Relaxed surfaces of GaGeS (R-3m)

Miller indices refer to the conventional cell with roughly a = 3.8 Å, c = 32.5 Å. A slab's termination, or an adsorbate's site, needn't be the most stable one. Unless it was free, the lattice is the bulk crystal's, which may come from another functional.

A (0001) slab (2 Ga, 2 Ge and 2 S atoms), relaxed in r2SCAN+rVV10:
6
Lattice="3.7653 0 0 -1.8826 3.2608 0 0 0 21.6302" pbc="T T F"
S 0 0 6.967
Ga 1.883 1.087 7.941
Ge 1.883 1.087 10.359
Ge 0 2.174 11.272
Ga 0 2.174 13.689
S 0 0 14.664
